Relaxed point defects in PtZn2O4 (Cmm2)

Each is one defect in a periodic cell, named by the atoms that it adds and removes. Nearby atoms may have rearranged, and its site needn't be the most stable one. Unless it was free, the lattice is the bulk crystal's, which may come from another functional.

One O vacancy (O63Pt16Zn32, charge +2), loosely relaxed in r2SCAN:
111
Lattice="-11.9743 0 0 -5.9871 -6.1117 8.5595 -5.9871 6.1117 8.5595" pbc="T T T"
Zn -7.416 0.005 0.018
Zn -4.555 0.005 0.019
O -10.351 -0.001 2.029
O -1.621 0 2.028
O -7.639 0.01 2.136
O -4.329 0.011 2.136
Zn -11.972 -0.431 3.03
Zn -5.986 -0.005 3.428
O -8.975 -1.617 4.135
O -2.995 -1.617 4.137
O -14.847 1.636 4.148
O -9.1 1.635 4.147
Zn -7.479 -3.083 4.359
Zn -4.493 -3.081 4.36
Zn -13.476 -3.042 4.393
Zn -10.468 -3.043 4.394
O -11.972 -1.658 4.351
O -5.987 -1.64 4.414
O -5.988 1.649 4.398
Zn -10.357 3.158 4.423
Zn -14.977 -0.007 5.274
Zn -8.968 -0.007 5.273
Zn -11.973 -1.505 6.34
O -13.329 -3.1 6.448
O -10.617 -3.099 6.449
O -7.351 -3.009 6.425
O -4.623 -3.01 6.425
Pt -5.986 -1.53 6.431
O -7.347 0.008 6.446
O -4.625 0.008 6.448
Pt -5.986 1.54 6.419
O -13.312 3.039 6.413
O -10.631 3.039 6.415
O -7.361 3.014 6.395
O -4.612 3.016 6.397
Pt -11.973 -4.586 6.461
O -13.399 0.031 6.539
O -10.544 0.03 6.538
Zn -11.971 1.512 6.503
Pt -11.971 4.549 6.455
Zn -14.973 -3.055 7.47
Zn -8.974 -3.054 7.472
Zn -14.989 3.037 7.485
Zn -8.956 3.035 7.487
O -5.986 -4.766 8.46
O -11.971 -4.664 8.499
O -11.973 -1.35 8.519
O -5.985 -1.448 8.469
O -5.984 1.445 8.45
O -11.972 4.656 8.475
O -5.985 4.765 8.459
Zn -16.534 -0.002 8.553
Pt -13.492 -0.004 8.555
Pt -10.455 -0.005 8.555
Zn -7.411 -0.003 8.553
O -11.973 1.348 8.577
O -14.99 4.707 8.638
O -8.957 4.706 8.64
O -14.988 -4.711 8.658
O -8.958 -4.713 8.659
O -14.954 -1.398 8.657
O -8.993 -1.399 8.659
O -14.95 1.392 8.66
O -8.995 1.391 8.662
Zn -17.958 -3.067 9.485
Zn -11.973 -3.053 9.546
Zn -17.957 3.051 9.483
Zn -11.972 3.068 9.579
O -13.648 -0.002 10.615
O -10.294 -0.003 10.618
Pt -14.977 -4.575 10.702
Pt -8.964 -4.57 10.703
O -16.339 -3.063 10.742
O -13.662 -3.061 10.725
O -10.285 -3.063 10.726
O -7.601 -3.063 10.743
Pt -15.001 -1.523 10.704
Pt -8.942 -1.529 10.706
O -16.343 0.002 10.7
O -7.606 0.002 10.702
Pt -15.001 1.536 10.705
Pt -8.944 1.543 10.707
O -16.319 3.069 10.706
O -13.652 3.063 10.705
O -10.296 3.065 10.707
O -7.622 3.069 10.705
Pt -14.956 4.58 10.693
Pt -8.986 4.578 10.694
Zn -17.961 -0.026 12.004
Zn -11.97 0.014 11.964
O -14.947 -1.571 12.71
O -8.999 -1.569 12.712
O -14.996 1.645 12.703
O -8.95 1.646 12.705
O -11.972 -1.645 12.809
O -11.972 1.671 12.811
Zn -13.444 -3.008 12.894
Zn -10.502 -3.009 12.896
Zn -19.576 -2.953 12.981
O -17.96 -1.758 12.979
O -17.961 1.614 13.003
Zn -20.94 0.053 13.844
Zn -14.98 0.052 13.843
Zn -11.974 -1.492 14.805
Zn -11.974 1.508 14.809
O -19.304 -0.026 15.029
O -16.614 -0.024 15.031
O -22.497 0.007 15.077
O -13.423 0.007 15.077
Pt -22.431 0.003 17.06
Pt -13.489 0.001 17.061

One Zn vacancy (O64Pt16Zn31, charge -2), loosely relaxed in r2SCAN:
111
Lattice="-11.9743 0 0 -5.9871 -6.1117 8.5595 -5.9871 6.1117 8.5595" pbc="T T T"
O -10.311 0.002 2.048
O -1.666 0.002 2.046
O -7.598 -0.034 2.116
O -4.377 -0.034 2.113
Zn -11.975 0.002 3.349
Zn -5.988 -0.01 3.428
O -8.965 -1.625 4.146
O -3.011 -1.625 4.144
O -8.93 1.617 4.15
O -3.044 1.618 4.148
O -11.975 -1.644 4.268
O -11.974 1.619 4.287
Zn -13.447 3.001 4.293
Zn -10.502 3.001 4.294
Zn -7.471 -3.094 4.363
Zn -4.504 -3.094 4.362
Zn -13.469 -3.007 4.369
Zn -10.482 -3.008 4.37
O -5.989 -1.665 4.365
O -5.989 1.635 4.432
Zn -7.478 3.091 4.376
Zn -4.496 3.091 4.376
Zn -14.998 -0.002 5.264
Zn -8.952 -0.002 5.264
Zn -11.976 -1.493 6.268
Zn -11.976 1.489 6.26
Pt -11.976 -4.57 6.446
O -13.351 -3.096 6.444
O -10.601 -3.094 6.446
O -7.372 -2.977 6.406
O -4.604 -2.979 6.406
Pt -5.987 -1.51 6.429
O -7.351 3.023 6.439
O -4.625 3.024 6.44
O -13.345 3.09 6.402
O -10.607 3.089 6.403
Pt -11.975 4.564 6.432
O -13.434 -0.009 6.53
O -10.516 -0.01 6.53
O -7.351 0.018 6.454
O -4.625 0.018 6.456
Pt -5.988 1.542 6.456
Zn -15.009 -3.05 7.516
Zn -8.942 -3.048 7.515
Zn -14.964 3.056 7.472
Zn -8.987 3.053 7.472
O -5.989 -4.821 8.418
O -5.987 -1.406 8.409
O -11.974 -4.66 8.483
O -11.976 -1.339 8.476
Pt -13.489 0.01 8.532
Pt -10.463 0.01 8.53
O -11.976 1.369 8.454
O -5.987 1.475 8.493
O -11.975 4.651 8.469
O -5.989 4.755 8.458
Zn -16.565 -0.063 8.598
Zn -7.384 -0.064 8.6
Zn -13.408 6.105 8.567
Zn -10.542 6.105 8.565
O -14.987 -4.72 8.652
O -8.965 -4.72 8.651
O -14.916 -1.401 8.683
O -9.037 -1.401 8.683
O -14.965 1.385 8.653
O -8.986 1.385 8.653
O -14.965 4.695 8.66
O -8.987 4.695 8.658
Zn -11.975 -3.033 9.516
Zn -11.976 3.043 9.522
Zn -17.962 3.084 9.52
O -13.596 0.043 10.605
O -10.353 0.043 10.606
Pt -14.931 -4.573 10.706
Pt -9.018 -4.572 10.703
O -13.598 -3.058 10.722
O -10.352 -3.057 10.721
Pt -14.953 -1.539 10.731
Pt -8.993 -1.541 10.731
O -16.31 -0.01 10.721
O -7.641 -0.009 10.723
Pt -14.987 1.531 10.7
Pt -8.963 1.533 10.7
O -13.634 3.047 10.694
O -10.318 3.047 10.695
O -16.314 3.058 10.713
O -7.635 3.058 10.712
Pt -14.947 4.577 10.698
Pt -9.002 4.576 10.696
O -16.212 -3.055 10.765
O -7.735 -3.055 10.763
Zn -17.963 -0.013 11.988
Zn -11.973 0.014 11.971
O -14.969 -1.622 12.731
O -8.98 -1.621 12.731
O -14.993 1.634 12.703
O -8.957 1.633 12.704
O -11.974 -1.655 12.824
O -11.975 1.641 12.885
O -17.963 -1.646 12.984
O -17.964 1.641 12.986
Zn -20.939 0.005 13.827
Zn -14.986 0.006 13.826
Zn -11.976 -1.475 14.817
Zn -11.975 1.551 14.908
O -19.316 -0.002 15.021
O -16.609 -0.001 15.022
O -22.484 -0.012 15.08
O -13.439 -0.011 15.08
Pt -22.446 0 17.074
Pt -13.481 0 17.075

One Pt vacancy (O64Pt15Zn32, charge -4), loosely relaxed in r2SCAN:
111
Lattice="-11.9743 0 0 -5.9871 -6.1117 8.5595 -5.9871 6.1117 8.5595" pbc="T T T"
Zn -4.587 -0.009 0.025
O -10.359 -0.099 2.003
O -1.658 -0.007 2.036
O -7.461 -0.216 2.121
O -4.341 -0.002 2.131
Pt -8.95 -1.519 2.152
Zn -11.812 -0.019 3.295
Zn -6.106 -0.031 3.441
O -3.017 -1.623 4.133
O -3.022 1.64 4.137
O -8.941 -1.64 4.165
Zn -10.446 2.872 4.198
Zn -7.513 2.951 4.18
Zn -10.493 -3.004 4.337
O -11.983 -1.645 4.273
O -12.04 1.584 4.259
Zn -13.442 3.01 4.345
Zn -13.462 -3.008 4.357
O -5.962 -1.675 4.447
O -5.932 1.602 4.442
Zn -4.5 3.103 4.36
O -8.956 1.719 4.568
Zn -14.99 0.01 5.248
Zn -8.947 0.008 5.233
Zn -11.934 1.496 6.238
Zn -11.989 -1.479 6.257
Pt -11.974 -4.557 6.445
O -13.338 -3.073 6.42
O -10.594 -3.088 6.406
O -7.349 -3.032 6.429
O -4.613 -3.029 6.416
O -4.584 2.997 6.43
O -13.351 3.102 6.429
O -10.661 3.1 6.434
Pt -5.978 -1.559 6.452
O -13.442 0.027 6.513
O -10.537 -0.03 6.546
O -7.317 -0.02 6.488
O -4.617 -0.025 6.476
Pt -5.964 1.534 6.454
O -7.263 3.052 6.483
Pt -11.994 4.583 6.453
Zn -8.973 3.01 7.319
Zn -14.975 -3.125 7.527
Zn -8.982 -3.06 7.468
Zn -14.954 3.097 7.507
O -11.983 -1.332 8.445
Pt -16.433 -6.097 8.544
O -5.992 -4.755 8.488
O -14.997 -4.747 8.515
O -11.914 -4.596 8.479
O -6.015 -1.456 8.476
Pt -13.497 0.012 8.512
Pt -10.477 0.003 8.525
O -11.977 1.366 8.478
O -5.98 1.448 8.494
O -12.009 4.706 8.475
O -6.007 4.759 8.493
O -8.965 -4.711 8.648
O -14.95 -1.391 8.632
Zn -16.544 -0.031 8.596
Zn -7.422 0.002 8.566
O -9.008 1.397 8.647
O -8.962 4.702 8.633
O -9.024 -1.404 8.654
O -14.957 1.406 8.656
O -14.992 4.715 8.671
Zn -13.444 -5.9 8.772
Zn -17.948 3.088 9.518
Zn -12.013 3.095 9.512
Zn -17.864 -3.07 9.562
Zn -12.085 -2.999 9.571
O -13.596 0.029 10.583
O -10.327 0.005 10.622
Pt -9 -4.574 10.696
O -7.654 -3.055 10.69
O -10.316 -3.05 10.702
O -13.57 -2.906 10.723
Pt -14.998 -1.537 10.699
Pt -8.966 -1.535 10.705
O -16.375 0.038 10.685
O -7.624 0.003 10.693
Pt -14.995 1.538 10.703
Pt -8.966 1.537 10.698
O -16.342 3.046 10.719
O -13.609 3.026 10.716
O -10.326 3.052 10.693
O -7.645 3.053 10.7
Pt -9.001 4.574 10.687
O -16.447 -2.864 10.788
Zn -17.913 -0.046 12.005
Zn -12.027 -0.047 11.951
O -14.978 -1.592 12.69
O -8.944 -1.613 12.706
O -15.002 1.631 12.706
O -8.954 1.631 12.7
O -11.974 1.618 12.83
O -11.971 -1.681 12.854
Zn -13.454 3.005 12.903
Zn -10.484 2.997 12.917
O -17.961 -1.672 13.004
O -17.979 1.623 12.983
Zn -15 -0.021 13.805
Zn -20.925 0.013 13.867
Zn -11.976 -1.494 14.83
Zn -11.946 1.476 14.838
O -19.312 0.025 15.047
O -16.611 0.008 15.032
O -22.5 -0.011 15.068
O -13.44 0.015 15.081
Pt -13.489 -0.001 17.077

One Pt vacancy (O64Pt15Zn32, charge -3, atomic moments summing to 0.9 μB), loosely relaxed in r2SCAN:
111
Lattice="-11.9743 0 0 -5.9871 -6.1117 8.5595 -5.9871 6.1117 8.5595" pbc="T T T"
Zn -4.587 -0.008 0.024
O -10.368 -0.101 2
O -1.655 -0.004 2.042
Pt -8.953 -1.511 2.145
O -7.465 -0.209 2.119
O -4.344 -0.002 2.134
Zn -11.825 -0.023 3.29
Zn -6.091 -0.046 3.421
O -3.019 -1.625 4.135
O -3.021 1.633 4.142
O -8.944 -1.625 4.161
Zn -10.464 2.907 4.201
Zn -7.492 2.984 4.198
Zn -10.492 -2.999 4.338
O -11.984 -1.641 4.277
O -12.005 1.597 4.262
Zn -13.447 3.006 4.346
Zn -13.461 -3.009 4.36
O -5.964 -1.675 4.449
O -5.971 1.603 4.443
Zn -4.489 3.093 4.364
O -8.952 1.737 4.492
Zn -8.944 0.022 5.229
Zn -14.987 -0.004 5.26
Zn -11.982 -1.48 6.258
Zn -11.943 1.497 6.254
Pt -11.973 -4.564 6.446
O -13.333 -3.075 6.424
O -10.596 -3.089 6.407
O -7.349 -3.029 6.428
O -4.62 -3.022 6.42
O -7.295 3.03 6.438
O -4.596 2.999 6.424
O -13.348 3.102 6.421
O -10.645 3.097 6.412
Pt -11.988 4.585 6.449
Pt -5.982 -1.551 6.452
O -13.438 0.026 6.52
O -10.527 -0.016 6.542
O -7.328 -0.01 6.483
O -4.622 -0.014 6.478
Pt -5.972 1.532 6.451
Zn -8.983 3.025 7.36
Zn -14.974 -3.13 7.519
Zn -8.983 -3.059 7.468
Zn -14.955 3.093 7.502
O -11.978 -1.329 8.444
Pt -16.43 -6.104 8.548
O -15 -4.752 8.509
O -5.992 -4.761 8.487
O -11.918 -4.599 8.479
O -6.013 -1.453 8.477
Pt -13.496 0.011 8.522
Pt -10.474 0.006 8.529
O -11.977 1.367 8.478
O -5.98 1.455 8.485
O -12.007 4.7 8.466
O -6.012 4.752 8.488
O -14.947 -1.395 8.643
Zn -16.543 -0.028 8.595
Zn -7.42 0.003 8.57
O -9.004 1.4 8.649
O -8.964 4.704 8.638
O -8.964 -4.711 8.652
O -9.021 -1.402 8.658
O -14.957 1.406 8.655
O -14.992 4.709 8.666
Zn -13.445 -5.91 8.762
Zn -17.947 3.088 9.53
Zn -12.012 3.094 9.518
Zn -17.871 -3.073 9.555
Zn -12.067 -2.998 9.562
O -13.599 0.017 10.59
O -10.331 0 10.623
Pt -8.997 -4.58 10.695
O -10.314 -3.052 10.711
O -7.653 -3.057 10.698
O -13.561 -2.901 10.726
Pt -14.99 -1.55 10.699
Pt -8.966 -1.535 10.706
O -16.362 0.023 10.688
O -7.623 0.002 10.696
Pt -14.991 1.536 10.7
Pt -8.97 1.533 10.698
O -16.336 3.046 10.721
O -13.613 3.031 10.72
O -7.649 3.05 10.703
O -10.324 3.053 10.697
Pt -8.999 4.577 10.689
O -16.444 -2.858 10.782
Zn -17.918 -0.036 11.999
Zn -12.023 -0.049 11.95
O -14.971 -1.602 12.689
O -8.952 -1.618 12.711
O -14.999 1.63 12.705
O -8.955 1.628 12.701
O -11.999 -1.705 12.849
O -11.976 1.609 12.834
Zn -13.456 3.007 12.903
Zn -10.485 2.993 12.92
O -17.949 -1.675 12.998
O -17.975 1.623 12.984
Zn -14.995 -0.01 13.815
Zn -20.923 0.02 13.875
Zn -11.973 -1.497 14.849
Zn -11.95 1.48 14.842
O -19.309 0.017 15.047
O -16.605 0.004 15.03
O -22.506 -0.016 15.067
O -13.436 0.004 15.086
Pt -13.49 -0.002 17.087

One interstitial O atom (O65Pt16Zn32, charge -2), relaxed in r2SCAN:
113
Lattice="-11.9743 0 0 -5.9871 -6.1117 8.5595 -5.9871 6.1117 8.5595" pbc="T T T"
Zn -7.41 0.01 0.02
Zn -4.567 0.008 0.022
Pt -8.945 -1.519 2.142
Pt -3.028 -1.519 2.141
O -10.31 0.019 2.063
O -7.573 -0.039 2.127
O -4.4 -0.039 2.128
O -1.665 0.019 2.061
Pt -8.899 1.527 2.161
Pt -3.076 1.527 2.159
Zn -11.975 -0.01 3.378
Zn -5.987 0.001 3.415
O -8.962 -1.616 4.14
O -3.009 -1.618 4.14
O -11.973 -1.683 4.231
O -11.974 1.646 4.245
O -8.935 1.637 4.162
O -3.037 1.639 4.16
Zn -13.465 -3.051 4.315
Zn -10.479 -3.049 4.317
O -5.986 -1.668 4.307
Zn -13.437 3.062 4.3
Zn -10.504 3.056 4.307
Zn -7.469 3.092 4.396
Zn -4.499 3.092 4.396
O -5.987 1.628 4.458
Zn -15.015 0.005 5.26
Zn -8.934 0.004 5.262
Zn -11.975 -1.509 6.229
Zn -11.976 1.5 6.234
Pt -5.987 -1.542 6.345
O -13.346 -3.114 6.386
O -10.603 -3.112 6.389
O -7.365 -3.018 6.379
O -4.609 -3.019 6.381
O -13.343 3.083 6.445
O -10.606 3.081 6.448
O -13.428 -0.011 6.494
O -10.521 -0.011 6.493
O -7.34 -0.007 6.469
O -4.632 -0.008 6.472
Pt -5.985 1.527 6.478
O -7.34 3.02 6.467
O -4.631 3.02 6.468
Pt -11.973 4.55 6.52
Zn -14.973 -3.056 7.457
Zn -8.975 -3.055 7.457
Zn -14.964 3.054 7.485
Zn -8.982 3.054 7.483
O -5.99 -1.494 8.277
O -11.975 -1.358 8.429
O -11.976 1.37 8.444
Pt -16.449 -6.079 8.545
Pt -7.501 -6.079 8.545
O -5.987 -4.712 8.534
O -11.974 -4.639 8.453
Pt -13.476 0.005 8.49
Pt -10.475 0.006 8.488
O -5.983 1.427 8.516
O -5.987 4.791 8.515
O -14.925 1.397 8.642
O -9.026 1.399 8.639
O -11.976 4.696 8.566
O -14.971 -4.7 8.663
O -8.98 -4.703 8.661
O -14.907 -1.414 8.656
O -9.045 -1.414 8.652
Zn -16.588 -0.097 8.681
Zn -7.363 -0.092 8.674
O -14.997 4.731 8.651
O -8.953 4.731 8.651
Zn -11.973 -3.031 9.503
Zn -17.959 3.063 9.536
Zn -11.974 3.061 9.538
Zn -17.961 -2.976 9.611
O -13.551 0.021 10.576
O -10.396 0.022 10.575
O -16.17 -3.09 10.728
O -13.562 -3.072 10.731
O -10.385 -3.07 10.731
O -7.781 -3.092 10.72
Pt -14.902 -1.531 10.711
Pt -9.044 -1.529 10.707
O -17.963 -1.428 10.663
O -16.153 0.061 10.689
O -7.791 0.06 10.68
Pt -14.901 1.564 10.683
Pt -9.045 1.564 10.679
O -16.275 3.058 10.688
O -13.576 3.132 10.705
O -10.373 3.132 10.708
O -7.671 3.059 10.685
Zn -17.952 -0.093 11.965
Zn -11.971 -0.018 11.959
O -14.948 -1.611 12.714
O -8.993 -1.609 12.71
O -14.958 1.636 12.692
O -8.986 1.635 12.689
O -11.973 1.627 12.838
O -11.971 -1.651 12.874
O -17.96 1.575 12.948
Zn -13.446 3.02 12.879
Zn -10.499 3.02 12.88
O -17.956 -1.668 13.144
Zn -20.931 0.016 13.82
Zn -14.99 0.016 13.822
Zn -11.974 1.511 14.841
Zn -11.973 -1.481 14.867
O -19.323 -0.009 15.041
O -16.599 -0.009 15.044
Pt -17.961 1.523 14.976
O -22.494 0.021 15.107
O -13.425 0.021 15.107

One interstitial O atom (O65Pt16Zn32, charge -1, atomic moments summing to 0.8 μB), loosely relaxed in r2SCAN:
113
Lattice="-11.9743 0 0 -5.9871 -6.1117 8.5595 -5.9871 6.1117 8.5595" pbc="T T T"
Zn -4.568 0.002 0.006
Pt -8.935 -1.525 2.144
Pt -3.039 -1.529 2.145
O -10.294 0.014 2.061
O -7.566 -0.037 2.128
O -4.405 -0.035 2.127
O -1.68 0.013 2.059
Pt -8.887 1.519 2.156
Pt -3.083 1.521 2.157
Zn -11.972 -0.013 3.371
Zn -5.986 -0.001 3.44
O -8.943 -1.618 4.142
O -3.025 -1.619 4.142
O -11.972 -1.678 4.229
O -11.971 1.646 4.233
O -8.919 1.629 4.154
O -3.051 1.63 4.155
Zn -7.461 -3.092 4.348
Zn -13.473 -3.032 4.322
Zn -10.469 -3.031 4.326
Zn -13.464 3.019 4.325
Zn -10.47 3.019 4.33
Zn -4.51 -3.092 4.351
O -5.984 -1.651 4.397
Zn -7.465 3.104 4.389
Zn -4.503 3.101 4.389
O -5.988 1.639 4.458
Zn -15.018 0 5.263
Zn -8.932 0.001 5.263
Zn -11.976 -1.507 6.229
Zn -11.974 1.494 6.23
Pt -11.974 -4.581 6.416
O -13.347 -3.11 6.391
O -10.604 -3.109 6.393
O -7.359 -3.01 6.417
O -4.622 -3.013 6.422
Pt -5.988 -1.536 6.415
O -13.342 3.085 6.426
O -10.607 3.082 6.435
O -13.43 -0.007 6.492
O -10.519 -0.01 6.492
O -7.34 0.004 6.477
O -4.637 0.004 6.479
Pt -5.987 1.545 6.473
O -7.344 3.028 6.461
O -4.63 3.028 6.461
Pt -11.974 4.551 6.474
Zn -14.968 -3.06 7.465
Zn -8.984 -3.059 7.468
Zn -14.962 3.066 7.475
Zn -8.985 3.063 7.477
O -5.991 -1.45 8.399
O -11.976 -1.359 8.426
O -11.975 1.367 8.434
Pt -16.445 -6.092 8.542
Pt -7.503 -6.093 8.54
O -5.988 -4.74 8.523
O -11.973 -4.648 8.452
Pt -13.471 0.006 8.484
Pt -10.48 0.003 8.485
O -5.983 1.441 8.515
O -11.979 4.677 8.505
O -5.987 4.783 8.515
Zn -13.396 -6.107 8.564
O -14.911 -1.406 8.649
Zn -16.536 -0.029 8.615
Zn -7.411 -0.025 8.62
O -14.909 1.414 8.641
O -9.037 1.408 8.642
O -14.966 -4.712 8.661
O -8.982 -4.713 8.662
O -9.044 -1.409 8.651
O -14.988 4.729 8.653
O -8.963 4.729 8.653
Zn -11.97 -3.034 9.495
Zn -17.959 3.07 9.543
Zn -11.975 3.053 9.518
Zn -17.962 -3.056 9.582
O -13.562 0.018 10.575
O -10.387 0.017 10.577
O -16.166 -3.112 10.71
O -13.568 -3.066 10.72
O -10.379 -3.066 10.723
O -7.777 -3.108 10.71
O -17.96 -1.492 10.736
Pt -14.915 -1.533 10.701
Pt -9.032 -1.534 10.703
O -16.176 0.063 10.674
O -7.777 0.067 10.679
Pt -14.907 1.562 10.684
Pt -9.043 1.564 10.686
O -16.269 3.057 10.693
O -13.577 3.109 10.708
O -10.374 3.11 10.71
O -7.678 3.056 10.691
Zn -17.955 -0.036 12.001
Zn -11.973 -0.005 11.96
O -14.954 -1.614 12.704
O -8.979 -1.616 12.704
O -14.961 1.635 12.689
O -8.987 1.634 12.69
O -11.973 1.639 12.844
O -11.969 -1.641 12.868
O -17.961 1.612 12.953
O -17.952 -1.686 13.068
Zn -20.94 0.011 13.818
Zn -14.982 0.012 13.818
Zn -11.976 1.506 14.844
Zn -11.974 -1.478 14.863
O -19.316 -0.01 15.019
O -16.603 -0.011 15.024
O -22.494 0.018 15.106
O -13.427 0.018 15.106

One interstitial Zn atom (O64Pt16Zn33, charge +2), loosely relaxed in r2SCAN:
113
Lattice="-11.9743 0 0 -5.9871 -6.1117 8.5595 -5.9871 6.1117 8.5595" pbc="T T T"
Pt -10.481 -0.011 0.038
Pt -1.517 -0.012 0.038
O -10.302 -0.014 2.089
O -7.609 -0.014 2.133
O -4.391 -0.015 2.132
O -1.699 -0.015 2.087
Pt -8.944 1.52 2.146
Pt -3.055 1.519 2.144
Zn -11.989 -0.018 3.387
Zn -5.998 -0.016 3.452
O -8.926 -1.657 4.144
O -3.064 -1.661 4.143
O -8.933 1.634 4.145
O -3.07 1.632 4.142
O -11.983 -1.702 4.219
O -11.989 1.664 4.219
Zn -13.499 -2.992 4.329
Zn -10.462 -2.98 4.338
Zn -13.505 2.953 4.337
Zn -10.476 2.957 4.33
Zn -4.535 3.084 4.343
O -5.996 -1.659 4.43
O -6.004 1.63 4.43
Zn -7.471 3.088 4.351
Zn -15.032 -0.016 5.248
Zn -8.936 -0.012 5.25
Zn -11.988 -1.516 6.226
Zn -11.981 1.481 6.226
O -13.359 -3.136 6.373
O -10.617 -3.137 6.372
O -7.37 -3.037 6.42
O -4.627 -3.039 6.422
Pt -5.997 -1.556 6.443
Pt -5.996 1.528 6.442
O -7.366 3.011 6.42
O -4.623 3.009 6.417
O -13.354 3.1 6.377
O -10.614 3.101 6.377
Pt -11.985 4.559 6.427
O -13.437 -0.016 6.462
O -10.531 -0.019 6.462
O -7.346 -0.013 6.464
O -4.648 -0.014 6.464
Zn -14.97 -3.092 7.462
Zn -9.002 -3.093 7.457
Zn -14.969 3.062 7.46
Zn -8.997 3.062 7.458
O -11.982 -4.672 8.443
O -11.986 -1.377 8.396
O -11.986 1.351 8.4
O -11.986 4.644 8.445
O -6 -1.463 8.483
Zn -16.54 -0.014 8.532
Pt -13.48 -0.013 8.458
Pt -10.491 -0.012 8.458
Zn -7.433 -0.011 8.531
O -5.996 1.439 8.484
O -5.999 -4.772 8.575
O -14.912 -1.431 8.614
O -9.065 -1.435 8.614
O -14.911 1.404 8.615
O -9.062 1.405 8.614
O -5.998 4.749 8.572
Zn -13.409 6.098 8.559
Zn -10.559 6.097 8.555
O -14.992 -4.739 8.66
O -8.979 -4.739 8.658
O -14.995 4.71 8.659
O -8.978 4.71 8.657
Zn -11.988 -3.049 9.484
Zn -11.987 3.022 9.487
Zn -17.973 -3.054 9.56
Zn -17.974 3.032 9.563
O -13.572 -0.013 10.538
O -10.402 -0.016 10.541
Pt -14.926 -1.55 10.639
Pt -9.043 -1.552 10.641
O -16.238 -0.015 10.596
O -7.737 -0.014 10.594
Pt -14.929 1.523 10.639
Pt -9.047 1.522 10.641
O -16.27 -3.052 10.704
O -13.602 -3.08 10.71
O -10.371 -3.08 10.71
O -7.704 -3.054 10.698
O -16.271 3.026 10.706
O -10.372 3.05 10.708
O -7.704 3.024 10.704
O -13.604 3.052 10.707
Pt -14.931 4.564 10.705
Pt -9.043 4.562 10.703
Zn -11.986 -0.016 11.924
Zn -19.231 -0.037 12.507
Zn -16.719 -0.006 12.508
O -15.063 -1.541 12.67
O -8.894 -1.538 12.67
O -15.075 1.518 12.668
O -8.917 1.522 12.67
O -11.984 -1.642 12.866
O -11.992 1.61 12.866
Zn -13.448 3.002 12.904
Zn -10.516 2.994 12.909
O -17.965 -1.537 12.953
O -17.99 1.487 12.951
Zn -14.729 -0.01 13.949
Zn -21.208 -0.001 13.957
Zn -11.98 -1.553 14.893
O -16.592 -0.016 14.949
Zn -11.987 1.525 14.892
O -19.357 -0.017 14.95
Pt -17.975 1.518 14.981
O -13.339 -0.015 15.183
O -10.63 -0.013 15.183

One interstitial Pt atom (O64Pt17Zn32, charge +4), relaxed in r2SCAN:
113
Lattice="-11.9743 0 0 -5.9871 -6.1117 8.5595 -5.9871 6.1117 8.5595" pbc="T T T"
Zn -4.545 -0.001 0.013
Pt -10.459 -0.008 0.062
Zn -7.396 -0.005 0.051
Pt -1.507 -0.001 0.064
O -10.249 -0.008 2.109
O -7.576 -0.004 2.147
O -4.381 0.001 2.139
O -1.692 0.002 2.12
Pt -8.907 -1.542 2.166
Pt -3.049 -1.534 2.158
Pt -8.909 1.533 2.165
Pt -3.051 1.539 2.164
Zn -11.934 -0.018 3.372
Zn -5.997 -0.009 3.46
O -11.94 -1.698 4.226
O -8.9 -1.63 4.159
O -3.083 -1.646 4.157
O -8.866 1.64 4.159
O -11.91 1.66 4.229
O -3.068 1.664 4.163
Zn -13.454 2.864 4.341
Zn -4.563 -3.021 4.356
Zn -13.492 -2.885 4.356
Zn -10.405 -2.936 4.363
O -6.033 -1.668 4.437
O -6.001 1.64 4.44
Zn -10.383 2.906 4.385
Zn -4.551 3.043 4.373
Zn -15.04 0.003 5.273
Zn -8.917 0.001 5.266
Zn -11.964 -1.502 6.241
Zn -11.968 1.473 6.242
Pt -11.946 -4.578 6.439
O -13.331 -3.132 6.363
O -10.588 -3.121 6.385
O -7.362 -3.045 6.412
O -4.624 -3.031 6.423
O -13.429 -0.011 6.443
O -7.369 3.028 6.41
O -4.632 3.021 6.428
O -13.342 3.105 6.366
O -10.602 3.093 6.398
Pt -11.962 4.549 6.442
Zn -6.025 4.557 6.439
Zn -6.018 -4.561 6.458
Pt -6.001 -1.554 6.455
O -10.516 -0.013 6.468
O -7.342 -0.008 6.479
O -4.662 -0.006 6.468
Pt -6.003 1.542 6.454
Zn -14.957 -3.121 7.451
Zn -8.98 -3.084 7.486
Zn -14.966 3.106 7.452
Zn -8.979 3.079 7.482
O -11.973 -4.66 8.446
O -11.977 -1.364 8.398
Pt -13.484 -0.008 8.429
O -11.979 1.35 8.402
O -11.964 4.653 8.446
O -6.004 -1.454 8.496
Zn -16.534 -0.002 8.516
Pt -10.478 -0.005 8.456
Zn -7.422 -0.004 8.539
O -6.013 1.444 8.497
O -17.959 -4.767 8.636
O -14.904 -1.44 8.603
O -9.023 -1.411 8.638
O -14.913 1.418 8.605
O -9.033 1.402 8.636
O -17.964 4.76 8.631
O -14.962 -4.742 8.676
O -8.964 -4.72 8.685
O -14.957 4.729 8.674
O -8.962 4.718 8.68
Zn -11.992 -3.032 9.488
Zn -11.989 3.022 9.483
Zn -17.96 -3.036 9.598
Zn -17.956 3.029 9.594
O -13.61 -0.007 10.493
O -10.392 0.004 10.537
Pt -14.948 -1.548 10.63
O -16.25 0 10.561
Pt -14.938 1.541 10.635
O -16.259 -3.055 10.73
O -10.363 -3.054 10.71
O -13.587 -3.044 10.741
Pt -9.04 -1.537 10.658
Pt -9.027 1.549 10.651
O -16.253 3.045 10.733
O -13.577 3.034 10.744
O -7.69 3.042 10.746
O -10.358 3.058 10.7
O -7.696 -3.032 10.761
O -7.703 0.001 10.772
Zn -12.141 -0.032 11.748
Zn -16.76 -0.072 12.429
O -15.121 -1.512 12.667
O -8.988 -1.403 12.683
O -8.888 1.49 12.677
O -15.029 1.555 12.671
Pt -19.483 -0.001 12.835
Zn -13.413 -2.983 12.913
O -11.881 -1.542 12.899
O -11.759 1.46 12.913
Zn -13.455 2.981 12.932
O -18.098 -1.491 12.964
O -18.016 1.411 12.964
Zn -10.231 0.075 13.415
Zn -14.79 0.028 13.988
O -19.296 -0.007 14.869
O -16.576 -0.015 14.987
O -13.373 0.001 15.205
O -10.669 -0.015 15.234
